Relaxed structures from a DFT study of an O vacancy holding one H in amorphous InGaZnO4 (cooled at 3 K/ps)

They can include metastable forms and reference structures, such as a clean host or a free molecule. Learned potentials proposed many of the starting structures, and made any amorphous part.

A periodic cell (Ga24HIn24O95Zn24, charge -1), relaxed in HSE06:
168
Lattice="12.8569 0 0 0 12.8569 0 0 0 12.8569" pbc="T T T"
Ga 9.676 7.343 0.197
O 9.88 9.122 0.198
O 3.838 12.719 0.171
Ga 2.503 1.279 0.255
In 7.885 2.81 0.261
O 1.13 12.796 0.425
Zn 2.419 11.234 0.475
Zn 10.18 0.016 0.57
O 6.43 4.459 0.674
O 6.703 9.236 0.671
Zn 0.024 6.883 0.808
O 3.868 7.132 0.83
Ga 4.66 4.067 0.92
O 11.004 6.347 1.016
O 8.072 6.821 1.005
Zn 4.312 9.005 0.99
O 0.11 8.772 1.083
Zn 0.201 3.687 1.16
Zn 7.447 11.062 1.206
O 4.015 2.288 1.253
O 1.019 5.405 1.498
In 11.072 10.178 1.508
O 1.405 2.217 1.639
In 5.164 0.5 1.715
O 9.115 3.76 1.662
O 6.905 1.66 1.788
O 9.249 11.612 1.773
O 11.2 0.89 2.019
O 2.794 10.173 2.086
Ga 6.836 8.134 2.185
In 0.288 0.318 2.31
O 5.991 11.6 2.344
In 7.83 5.193 2.372
Zn 10.379 2.557 2.463
O 3.914 4.671 2.483
Ga 11.074 5.595 2.727
O 12.739 11.073 2.679
O 5.06 8.74 2.792
In 1.168 9.168 2.83
O 11.783 3.891 2.89
In 2.818 2.928 3.014
In 4.207 6.729 2.994
O 6.358 6.526 3.069
Ga 1.261 5.833 3.231
O 8.053 8.916 3.299
O 3.665 12.777 3.331
O 2.236 7.366 3.405
O 10.86 9.321 3.415
In 4.408 10.742 3.387
Zn 9.521 12.655 3.402
Ga 7.328 2.229 3.466
O 9.528 6.016 3.654
O 12.43 6.466 3.729
O 9.081 1.734 3.833
O 6.997 3.975 3.853
Zn 9.656 8 4.028
O 0.88 1.186 4.179
O 1.651 4.306 4.203
O 6.195 1.294 4.575
Ga 7.607 9.931 4.729
In 11.832 10.61 4.666
Zn 12.675 3.762 4.828
O 8.395 11.636 4.777
O 10.967 12.512 4.78
O 3.541 2.431 4.949
Zn 6.255 5.448 4.867
O 0.543 9.028 4.977
O 5.876 10.604 5.046
In 2.64 0.314 5.052
O 4.36 5.858 5.091
O 3.292 10.522 5.307
O 0.769 11.774 5.316
Ga 12.439 0.576 5.449
Zn 9.463 2.456 5.58
Zn 3.151 4.324 5.603
O 11.74 2.314 5.678
Zn 9.683 5.789 5.683
In 6.654 12.408 5.721
Ga 5.314 2.378 5.849
In 12.621 7.143 5.781
O 10.597 7.507 5.836
Ga 1.607 10.271 5.944
H 7.774 3.002 6.077
O 5.419 8.151 6.077
O 8.191 8.873 6.107
O 7.616 6.026 6.211
O 12.82 5.14 6.3
Ga 4.61 9.762 6.422
Zn 9.677 12.09 6.423
O 9.99 4.121 6.612
Ga 4.075 6.789 6.752
O 11.026 10.614 6.768
Ga 6.933 7.635 6.996
O 3.044 8.382 7.005
Zn 9.917 8.982 7.041
O 2.8 0.24 7.097
O 5.797 0.876 7.056
O 9.553 1.162 7.124
O 2.872 5.319 7.24
O 12.374 0.264 7.361
O 7.93 11.789 7.436
In 8.064 4.324 7.452
O 0.879 10.162 7.637
In 11.262 2.361 7.739
O 5.132 10.863 7.768
O 5.437 6.505 8.021
O 0.469 7.262 8.021
Zn 1.32 0.897 8.129
Zn 5.138 3.331 8.092
In 0.997 4.989 8.074
Ga 12.279 11.356 8.105
In 7.788 0.896 8.303
Ga 1.725 8.587 8.256
In 4.44 0.074 8.51
O 0.402 2.704 8.489
O 7.166 2.89 8.643
O 7.387 8.367 8.64
O 10.197 8.298 8.803
In 6.948 10.576 8.943
O 3.915 2.123 9.021
O 8.728 5.609 8.955
Ga 8.746 7.37 9.434
Zn 11.82 7.462 9.374
O 1.048 12.361 9.512
O 10.469 2.913 9.61
O 6.344 12.668 9.58
O 2.432 9.316 9.738
O 11.517 11.176 9.744
Ga 5.227 6.261 9.817
O 5.21 4.404 9.875
O 11.796 5.589 9.956
O 8.769 0.534 10.145
O 1.601 4.564 10.055
Ga 2.208 11.093 10.133
Zn 9.954 4.718 10.227
O 3.781 11.981 10.283
Zn 6.924 3.509 10.449
O 8.412 10.165 10.531
In 0.321 2.637 10.626
In 3.44 3.403 10.565
O 3.694 6.968 10.595
O 5.699 9.907 10.572
Zn 4.072 8.863 10.698
Ga 10.099 1.577 10.836
O 11.918 8.458 11.013
In 10.396 9.881 10.987
O 11.874 1.138 11.089
O 6.38 6.931 11.07
Ga 7.187 0.377 11.153
Ga 0.308 5.433 11.163
O 8.97 7.325 11.3
In 12.675 12.142 11.357
O 2.142 2.056 11.488
O 8.418 4.268 11.485
In 7.224 8.82 11.587
O 6.566 2.025 11.651
O 1.287 10.674 11.719
Ga 4.913 11.436 11.686
O 1.242 6.809 11.978
Zn 0.615 8.895 11.954
O 12.623 3.971 12.142
Zn 7.354 5.759 12.218
O 3.614 4.572 12.321
Ga 3.094 6.354 12.257
O 3.854 10.037 12.343
O 6.548 12.034 12.39
O 9.412 1.501 12.529
O 11.167 11.387 12.559

A periodic cell (Ga24HIn24O95Zn24, charge +1), relaxed in r2SCAN:
168
Lattice="12.8569 0 0 0 12.8569 0 0 0 12.8569" pbc="T T T"
Ga 9.66 7.376 0.132
O 3.886 12.656 0.123
O 9.767 9.178 0.213
Ga 2.591 1.187 0.259
In 8.119 2.955 0.293
Zn 2.379 11.15 0.344
O 1.146 12.722 0.316
Zn 10.249 0.013 0.562
O 6.486 4.482 0.716
O 6.637 9.318 0.693
O 10.963 6.316 0.89
Zn 12.83 6.838 0.856
O 3.797 7.175 0.855
Ga 4.693 4.076 0.987
O 8.037 6.891 1.005
Zn 4.324 9.037 0.989
In 5.593 0.589 1.145
O 0.076 8.76 1.063
O 4.212 2.233 1.203
Zn 0.396 3.574 1.193
O 1.144 5.365 1.335
Zn 7.528 10.985 1.335
In 11.106 10.166 1.487
O 1.589 2.067 1.704
O 9.375 3.983 1.74
O 7.214 1.746 1.775
O 9.286 11.639 1.764
O 2.801 10.24 2.043
O 11.285 0.774 2.064
Ga 6.79 8.167 2.182
In 0.41 0.247 2.317
O 6.06 11.806 2.308
Zn 10.485 2.469 2.378
In 7.794 5.244 2.384
Ga 10.882 5.329 2.497
O 3.982 4.579 2.594
O 12.822 11.041 2.703
O 11.897 3.764 2.813
O 5.036 8.821 2.811
In 1.208 9.142 2.784
In 4.143 6.744 2.961
In 3.124 2.551 3.139
Ga 1.256 5.687 3.103
O 6.295 6.56 3.066
O 8.056 8.976 3.239
In 4.424 10.964 3.236
O 3.514 0.112 3.443
O 2.155 7.277 3.38
O 10.828 9.388 3.411
Zn 9.601 12.692 3.381
Ga 7.43 2.25 3.506
O 12.354 6.288 3.475
O 9.492 6.042 3.563
O 9.203 1.783 3.819
O 7.089 4.003 3.949
Zn 9.69 7.976 3.854
O 1.665 4.154 4.084
O 0.886 1.059 4.304
Ga 7.687 10.075 4.62
O 6.378 1.371 4.7
In 11.904 10.595 4.688
Zn 12.724 3.727 4.771
Zn 6.149 5.485 4.805
O 8.417 11.764 4.77
O 11.001 12.511 4.793
O 0.477 8.893 4.876
O 5.911 10.729 4.913
O 3.84 2.681 5.127
O 4.295 5.996 5.108
In 2.508 12.754 5.206
O 3.257 10.504 5.324
Zn 3.046 4.45 5.431
In 12.498 7.023 5.442
Ga 12.386 0.632 5.481
Zn 9.686 2.473 5.521
Zn 9.431 5.8 5.578
O 0.805 11.501 5.555
O 10.493 7.451 5.731
O 11.721 2.408 5.778
Ga 5.517 2.514 5.932
In 6.688 12.474 5.874
Ga 1.64 9.829 6.045
O 7.451 6.244 6.12
O 8.165 9.09 6.103
O 0.009 5.162 6.251
Ga 4.766 10.05 6.283
O 9.292 4.098 6.411
O 5.257 8.313 6.375
Zn 9.721 12.037 6.381
Ga 3.967 6.89 6.745
O 2.538 8.106 6.797
O 11.029 10.574 6.751
Ga 6.975 7.87 6.877
Zn 9.971 8.933 6.986
O 9.585 1.155 7.06
O 2.874 0.317 7.178
O 5.966 1.123 7.179
O 2.932 5.076 7.276
O 12.368 0.24 7.354
In 7.506 4.496 7.423
O 8.041 11.779 7.482
O 5.314 11.192 7.579
O 0.721 9.848 7.701
In 11.321 2.123 7.899
Zn 4.574 4.136 7.983
Zn 1.328 0.884 8.116
In 0.992 4.922 8.103
O 5.169 6.256 8.075
Ga 12.335 11.247 8.088
In 8.061 0.805 8.44
Ga 1.658 8.377 8.425
In 4.513 0.314 8.541
O 0.443 2.673 8.497
H 6.357 2.508 8.575
O 0.557 6.97 8.612
O 7.259 8.355 8.632
O 10.129 8.152 8.72
O 7.263 2.777 8.831
O 4.046 2.428 8.907
In 6.958 10.602 8.933
O 8.458 5.555 8.965
O 1.042 12.22 9.347
Ga 8.638 7.33 9.394
O 2.826 9.391 9.381
O 10.276 2.852 9.55
Zn 11.698 7.356 9.489
O 6.42 12.753 9.604
O 11.486 11.155 9.706
Ga 5.15 6.338 9.926
Ga 2.303 11.043 9.952
O 1.578 4.498 10.141
O 5.274 4.493 10.059
O 11.607 5.483 10.109
Zn 9.821 4.685 10.161
O 3.787 12.086 10.221
O 8.904 0.448 10.348
O 5.69 9.984 10.547
O 8.385 10.25 10.516
In 3.499 3.45 10.649
Zn 6.866 3.561 10.62
In 0.485 2.597 10.674
O 3.565 6.972 10.657
Zn 4.098 8.828 10.749
O 11.978 1.083 10.835
Ga 10.221 1.609 10.911
In 10.354 9.937 10.999
O 11.757 8.415 11.098
Ga 7.247 0.379 11.192
Ga 0.204 5.365 11.218
O 6.254 7.069 11.173
O 8.864 7.372 11.264
In 12.733 12.068 11.271
O 2.304 1.955 11.47
O 8.4 4.354 11.534
O 1.331 10.527 11.515
In 7.233 8.91 11.621
Ga 4.881 11.452 11.623
O 6.669 2.007 11.819
Zn 0.529 8.823 11.932
O 1.132 6.804 11.961
O 12.67 3.838 12.211
Zn 7.286 5.859 12.241
Ga 2.959 6.335 12.34
O 3.852 10.027 12.309
O 3.604 4.587 12.418
O 6.512 12.097 12.432
O 11.214 11.393 12.539
O 9.721 1.692 12.659

A periodic cell (Ga24HIn24O95Zn24, charge +1), relaxed in HSE06:
168
Lattice="12.8569 0 0 0 12.8569 0 0 0 12.8569" pbc="T T T"
Ga 9.655 7.376 0.131
O 3.887 12.682 0.124
O 9.811 9.169 0.216
Ga 2.583 1.196 0.279
In 8.108 2.957 0.282
Zn 2.39 11.17 0.36
O 1.156 12.734 0.356
Zn 10.265 0.02 0.577
O 6.483 4.485 0.712
O 6.673 9.313 0.677
O 10.958 6.316 0.886
Zn 12.825 6.837 0.854
O 3.795 7.176 0.851
Ga 4.695 4.082 0.981
O 8.039 6.888 0.996
Zn 4.297 9.038 0.988
O 0.084 8.757 1.073
In 5.583 0.589 1.158
O 4.216 2.243 1.232
Zn 0.391 3.577 1.193
O 1.133 5.364 1.341
Zn 7.531 10.991 1.331
In 11.115 10.17 1.493
O 1.598 2.078 1.728
O 9.352 3.982 1.731
O 7.195 1.758 1.769
O 9.294 11.642 1.769
O 2.805 10.229 2.049
O 11.301 0.789 2.065
Ga 6.79 8.178 2.174
In 0.407 0.245 2.329
O 6.049 11.797 2.289
Zn 10.475 2.475 2.387
In 7.784 5.249 2.37
Ga 10.87 5.332 2.485
O 3.97 4.608 2.573
O 12.827 11.036 2.705
O 11.878 3.776 2.817
O 5.043 8.829 2.797
In 1.211 9.146 2.783
In 4.143 6.759 2.95
O 6.289 6.569 3.045
In 3.118 2.615 3.127
Ga 1.255 5.697 3.099
O 8.04 8.984 3.248
In 4.432 10.959 3.241
O 2.157 7.284 3.355
O 10.832 9.402 3.411
Zn 9.591 12.688 3.394
O 3.536 0.047 3.492
Ga 7.434 2.263 3.495
O 9.484 6.051 3.539
O 12.352 6.279 3.475
O 9.2 1.788 3.819
Zn 9.684 7.991 3.841
O 7.071 4.012 3.922
O 1.66 4.174 4.09
O 0.882 1.01 4.31
Ga 7.675 10.079 4.63
O 6.422 1.378 4.716
In 11.916 10.591 4.686
Zn 12.712 3.756 4.782
Zn 6.147 5.503 4.794
O 8.405 11.763 4.785
O 11.005 12.498 4.792
O 0.478 8.87 4.871
O 5.907 10.742 4.925
O 3.868 2.715 5.081
O 4.292 6.021 5.104
In 2.494 12.705 5.214
Zn 3.06 4.468 5.424
In 12.474 7.02 5.419
O 3.251 10.474 5.358
Ga 12.373 0.634 5.48
Zn 9.69 2.46 5.536
Zn 9.403 5.808 5.551
O 0.806 11.457 5.565
O 10.485 7.447 5.708
O 11.73 2.408 5.79
Ga 5.521 2.507 5.912
In 6.687 12.479 5.888
O 7.436 6.251 6.125
O 8.158 9.089 6.102
Ga 1.635 9.792 6.056
O 0.012 5.19 6.264
Ga 4.769 10.058 6.296
O 9.266 4.104 6.375
O 5.257 8.323 6.391
Zn 9.72 12.023 6.38
Ga 3.974 6.896 6.749
O 11.027 10.563 6.745
O 2.533 8.091 6.824
Ga 6.972 7.877 6.883
Zn 9.969 8.918 6.979
O 9.607 1.146 7.078
O 2.882 0.324 7.164
O 5.941 1.124 7.169
O 12.377 0.225 7.345
O 2.933 5.06 7.273
In 7.509 4.495 7.407
O 8.037 11.786 7.489
O 5.327 11.19 7.59
O 0.704 9.822 7.706
In 11.343 2.097 7.908
Zn 4.563 4.127 8.003
Zn 1.336 0.868 8.116
In 1.009 4.935 8.101
O 5.15 6.268 8.085
Ga 12.329 11.229 8.083
Ga 1.651 8.371 8.443
In 4.513 0.322 8.538
In 8.092 0.79 8.454
H 6.397 2.468 8.494
O 0.442 2.656 8.515
O 7.271 8.363 8.63
O 0.581 6.952 8.666
O 10.123 8.095 8.688
O 7.28 2.755 8.793
O 4.028 2.415 8.929
In 6.962 10.608 8.941
O 8.441 5.542 8.96
Ga 8.631 7.317 9.392
O 2.799 9.397 9.404
O 1.042 12.211 9.353
Zn 11.693 7.349 9.497
O 10.31 2.83 9.555
O 6.43 12.763 9.594
O 11.473 11.17 9.699
Ga 5.144 6.33 9.929
Ga 2.305 11.053 9.973
O 1.574 4.486 10.129
O 5.256 4.486 10.052
Zn 9.817 4.667 10.149
O 11.592 5.491 10.142
O 3.798 12.086 10.214
O 8.904 0.452 10.358
O 5.7 9.992 10.549
O 8.393 10.231 10.513
Zn 6.862 3.545 10.578
In 0.485 2.59 10.679
In 3.488 3.443 10.653
O 3.584 6.985 10.678
Zn 4.098 8.846 10.743
O 11.987 1.081 10.881
Ga 10.229 1.602 10.923
In 10.355 9.953 11.012
O 6.278 7.061 11.143
O 11.778 8.469 11.057
Ga 7.239 0.395 11.185
Ga 0.211 5.358 11.208
O 8.872 7.381 11.261
In 12.721 12.057 11.258
O 2.295 1.972 11.496
O 8.384 4.341 11.518
O 1.33 10.553 11.535
In 7.229 8.901 11.604
Ga 4.886 11.463 11.621
O 6.672 2.019 11.803
Zn 0.525 8.836 11.947
O 1.131 6.792 11.965
O 12.688 3.834 12.203
Zn 7.294 5.855 12.232
Ga 2.958 6.335 12.34
O 3.861 10.047 12.308
O 3.612 4.59 12.409
O 6.5 12.121 12.423
O 11.222 11.395 12.543
O 9.702 1.687 12.658

A periodic cell (Ga24HIn24O95Zn24, charge +1), relaxed in r2SCAN:
168
Lattice="12.8569 0 0 0 12.8569 0 0 0 12.8569" pbc="T T T"
In 7.883 2.834 0.236
Ga 9.676 7.344 0.178
O 9.827 9.131 0.187
O 3.806 12.664 0.185
Ga 2.51 1.253 0.264
O 1.096 12.798 0.388
Zn 2.358 11.198 0.473
Zn 10.154 0.005 0.553
O 6.438 4.471 0.696
O 6.646 9.261 0.684
Zn 0.005 6.878 0.817
O 3.843 7.118 0.836
Ga 4.656 4.042 0.922
O 10.984 6.315 0.994
O 8.034 6.862 0.978
Zn 4.293 8.996 0.991
O 0.073 8.771 1.076
O 4.01 2.263 1.234
Zn 0.209 3.672 1.181
Zn 7.444 11.043 1.218
O 1.003 5.398 1.516
In 11.092 10.174 1.468
In 5.176 0.479 1.664
O 1.399 2.195 1.658
O 9.068 3.728 1.727
O 9.234 11.598 1.75
O 6.863 1.734 1.779
O 11.194 0.839 2.025
O 2.777 10.167 2.088
Ga 6.802 8.133 2.176
In 0.304 0.315 2.319
In 7.829 5.234 2.324
Zn 10.399 2.519 2.382
O 6.034 11.626 2.399
O 3.964 4.61 2.53
Ga 11.052 5.561 2.713
O 12.748 11.08 2.687
O 5.038 8.712 2.8
In 1.139 9.161 2.837
O 11.762 3.855 2.918
In 4.135 6.71 2.964
In 2.825 2.869 3.054
O 6.326 6.476 3.063
Ga 1.209 5.82 3.261
O 8.016 8.881 3.325
O 3.655 12.828 3.311
Ga 7.394 2.167 3.437
O 2.186 7.356 3.43
O 10.851 9.348 3.386
In 4.398 10.754 3.361
Zn 9.553 12.596 3.378
O 9.478 6.061 3.561
O 9.116 1.669 3.802
O 12.371 6.444 3.751
Zn 9.675 8.012 3.926
O 7.235 3.984 4.108
O 0.891 1.209 4.222
O 1.617 4.282 4.223
O 6.267 1.36 4.618
Ga 7.583 9.931 4.732
In 11.822 10.616 4.669
H 8.003 4.007 4.775
O 8.401 11.625 4.769
O 10.964 12.55 4.812
Zn 12.655 3.745 4.858
Zn 6.173 5.685 4.877
O 3.56 2.452 5.028
O 0.49 9.005 4.989
O 5.849 10.62 5.036
In 2.642 0.223 5.076
O 4.277 5.867 5.093
O 3.258 10.585 5.292
O 0.767 11.748 5.343
Ga 12.482 0.549 5.474
Zn 9.788 2.255 5.49
Zn 3.076 4.329 5.628
Zn 9.503 5.874 5.589
In 6.656 12.412 5.729
O 11.75 2.319 5.823
In 12.538 7.124 5.81
O 10.489 7.503 5.808
Ga 5.29 2.366 5.875
O 9.124 4.025 5.94
Ga 1.596 10.197 5.963
O 5.332 8.173 6.058
O 7.5 6.16 6.219
O 8.088 8.97 6.209
O 12.635 5.096 6.348
Ga 4.585 9.817 6.394
Zn 9.647 12.035 6.417
Ga 3.974 6.822 6.745
O 11.002 10.588 6.758
O 2.931 8.418 6.949
Zn 9.858 8.986 7.034
O 2.806 0.198 7.121
O 5.779 0.89 7.06
O 9.536 1.142 7.112
Ga 6.828 7.74 7.05
O 2.783 5.335 7.244
O 12.392 0.199 7.388
O 7.924 11.791 7.449
In 7.846 4.508 7.512
O 0.847 10.135 7.656
O 5.123 10.869 7.771
In 11.339 2.01 7.944
O 5.362 6.545 8.017
O 0.41 7.241 8.02
Zn 5.124 3.364 8.078
In 0.895 4.954 8.105
Ga 12.259 11.283 8.111
Zn 1.393 0.883 8.191
In 7.801 0.879 8.339
Ga 1.675 8.557 8.283
In 4.432 0.059 8.527
O 0.443 2.641 8.531
O 7.189 2.898 8.576
O 7.332 8.358 8.719
O 10.198 8.365 8.816
O 8.86 5.664 8.864
O 3.91 2.151 8.975
In 6.933 10.574 8.963
Ga 8.761 7.407 9.432
Zn 11.795 7.455 9.384
O 10.342 2.907 9.548
O 1.055 12.353 9.534
O 6.332 12.675 9.588
O 2.42 9.284 9.748
O 11.503 11.164 9.747
O 5.244 4.411 9.838
Ga 5.185 6.279 9.819
O 11.813 5.549 9.914
O 1.592 4.543 10.088
Ga 2.2 11.066 10.145
O 8.751 0.537 10.213
Zn 9.973 4.725 10.211
O 3.762 11.982 10.303
Zn 6.931 3.491 10.418
In 3.462 3.408 10.562
O 3.635 6.951 10.58
O 5.667 9.919 10.596
O 8.383 10.19 10.555
In 0.385 2.627 10.682
Zn 4.06 8.839 10.713
O 11.854 1.139 10.921
Ga 10.074 1.623 10.867
In 10.378 9.88 10.98
O 6.316 6.937 11.098
O 11.866 8.389 11.057
Ga 7.143 0.361 11.178
Ga 0.287 5.423 11.184
O 8.937 7.279 11.291
O 8.418 4.279 11.442
In 12.673 12.157 11.358
O 2.198 2.024 11.49
O 6.548 2.039 11.64
In 7.201 8.819 11.604
O 1.252 10.639 11.721
Ga 4.87 11.419 11.717
Zn 0.603 8.86 11.928
O 1.219 6.806 11.992
O 12.594 3.958 12.174
Zn 7.345 5.768 12.181
O 3.626 4.569 12.323
Ga 3.071 6.344 12.257
O 3.805 10.005 12.346
O 11.145 11.4 12.54
O 6.493 12.066 12.452
O 9.498 1.59 12.596

A periodic cell (Ga24HIn24O95Zn24, charge +1), relaxed in HSE06:
168
Lattice="12.8569 0 0 0 12.8569 0 0 0 12.8569" pbc="T T T"
In 7.856 2.817 0.233
Ga 9.675 7.346 0.181
O 9.864 9.124 0.191
O 3.826 12.692 0.193
Ga 2.515 1.266 0.277
O 1.118 12.807 0.416
Zn 2.386 11.22 0.481
Zn 10.169 0.01 0.563
O 6.43 4.465 0.694
O 6.673 9.244 0.674
Zn 0.003 6.876 0.806
O 3.836 7.124 0.831
Ga 4.649 4.049 0.921
O 10.981 6.317 1
O 8.043 6.849 0.978
Zn 4.289 8.998 0.987
O 0.083 8.767 1.087
Zn 0.21 3.67 1.177
Zn 7.436 11.055 1.2
O 4 2.277 1.262
O 0.976 5.398 1.534
In 11.097 10.179 1.471
In 5.145 0.485 1.716
O 1.402 2.204 1.677
O 9.01 3.684 1.747
O 9.238 11.6 1.749
O 6.832 1.727 1.786
O 11.213 0.863 2.008
O 2.786 10.168 2.096
Ga 6.806 8.132 2.174
In 0.3 0.317 2.318
In 7.824 5.23 2.315
Zn 10.391 2.524 2.403
O 6.003 11.61 2.367
O 3.946 4.638 2.514
Ga 11.064 5.578 2.719
O 12.753 11.079 2.683
O 5.043 8.708 2.792
In 1.148 9.169 2.831
O 11.741 3.867 2.929
In 2.816 2.911 3.047
In 4.135 6.723 2.954
O 6.328 6.471 3.052
Ga 1.207 5.831 3.266
O 8.003 8.879 3.334
Ga 7.401 2.169 3.425
O 2.186 7.362 3.404
O 10.845 9.369 3.383
In 4.401 10.741 3.372
Zn 9.532 12.581 3.388
O 3.677 12.801 3.351
O 9.477 6.067 3.543
O 9.114 1.66 3.808
O 12.375 6.441 3.772
Zn 9.674 8.025 3.916
O 7.234 3.98 4.103
O 0.881 1.178 4.224
O 1.612 4.295 4.228
O 6.289 1.355 4.62
Ga 7.568 9.926 4.739
In 11.832 10.614 4.659
H 7.992 4.001 4.766
O 8.381 11.62 4.777
O 10.964 12.534 4.806
Zn 12.646 3.759 4.871
Zn 6.167 5.683 4.872
O 3.562 2.458 4.993
O 0.49 8.999 4.984
O 5.843 10.628 5.039
In 2.631 0.231 5.076
O 4.274 5.893 5.087
O 3.253 10.569 5.298
O 0.76 11.737 5.346
Ga 12.472 0.536 5.475
Zn 9.786 2.254 5.499
Zn 3.093 4.342 5.615
Zn 9.474 5.882 5.561
In 6.647 12.408 5.737
O 11.755 2.309 5.831
In 12.528 7.125 5.819
O 10.49 7.496 5.794
Ga 5.29 2.361 5.852
O 9.125 4.028 5.939
Ga 1.591 10.191 5.96
O 5.327 8.184 6.075
O 7.486 6.149 6.232
O 8.08 8.956 6.2
O 12.647 5.108 6.366
Ga 4.577 9.822 6.404
Zn 9.635 12.03 6.41
Ga 3.971 6.831 6.75
O 10.987 10.576 6.742
O 2.93 8.424 6.964
Zn 9.848 8.966 7.026
O 2.815 0.22 7.111
O 5.776 0.891 7.052
O 9.541 1.14 7.118
Ga 6.819 7.736 7.056
O 2.782 5.342 7.233
O 12.384 0.181 7.39
O 7.914 11.796 7.448
In 7.875 4.507 7.512
O 0.835 10.143 7.651
O 5.13 10.876 7.769
In 11.346 1.995 7.943
O 5.35 6.556 8.024
O 0.415 7.254 8.017
Zn 5.12 3.35 8.084
In 0.913 4.974 8.102
Ga 12.222 11.259 8.088
Zn 1.388 0.859 8.196
In 7.8 0.881 8.33
Ga 1.669 8.577 8.286
In 4.44 0.065 8.524
O 0.431 2.617 8.552
O 7.196 2.905 8.554
O 7.339 8.361 8.71
O 10.194 8.332 8.797
O 8.846 5.658 8.882
O 3.92 2.14 8.999
In 6.934 10.578 8.964
Ga 8.755 7.407 9.44
Zn 11.791 7.449 9.39
O 10.37 2.885 9.554
O 1.079 12.384 9.585
O 6.343 12.679 9.573
O 2.414 9.309 9.744
O 11.507 11.168 9.74
O 5.236 4.412 9.841
Ga 5.186 6.277 9.822
O 11.817 5.552 9.928
O 1.598 4.539 10.063
O 8.754 0.541 10.187
Zn 9.976 4.707 10.207
Ga 2.212 11.084 10.171
O 3.787 11.978 10.297
Zn 6.929 3.483 10.406
O 8.397 10.157 10.54
In 3.459 3.408 10.56
O 3.654 6.966 10.595
O 5.681 9.915 10.587
In 0.386 2.601 10.684
Zn 4.056 8.861 10.702
Ga 10.074 1.609 10.87
O 11.852 1.137 10.989
O 11.881 8.43 11.032
In 10.384 9.89 10.99
O 6.34 6.932 11.077
Ga 7.157 0.363 11.162
Ga 0.303 5.403 11.172
O 8.945 7.285 11.296
O 8.411 4.264 11.445
In 12.672 12.149 11.353
O 2.199 2.052 11.512
O 6.553 2.031 11.625
In 7.198 8.816 11.591
O 1.261 10.655 11.738
Ga 4.891 11.427 11.712
Zn 0.595 8.878 11.946
O 1.218 6.786 11.99
O 12.617 3.944 12.16
Zn 7.355 5.764 12.179
O 3.631 4.573 12.315
Ga 3.073 6.346 12.254
O 3.825 10.025 12.345
O 6.524 12.045 12.412
O 11.156 11.396 12.541
O 9.446 1.557 12.578
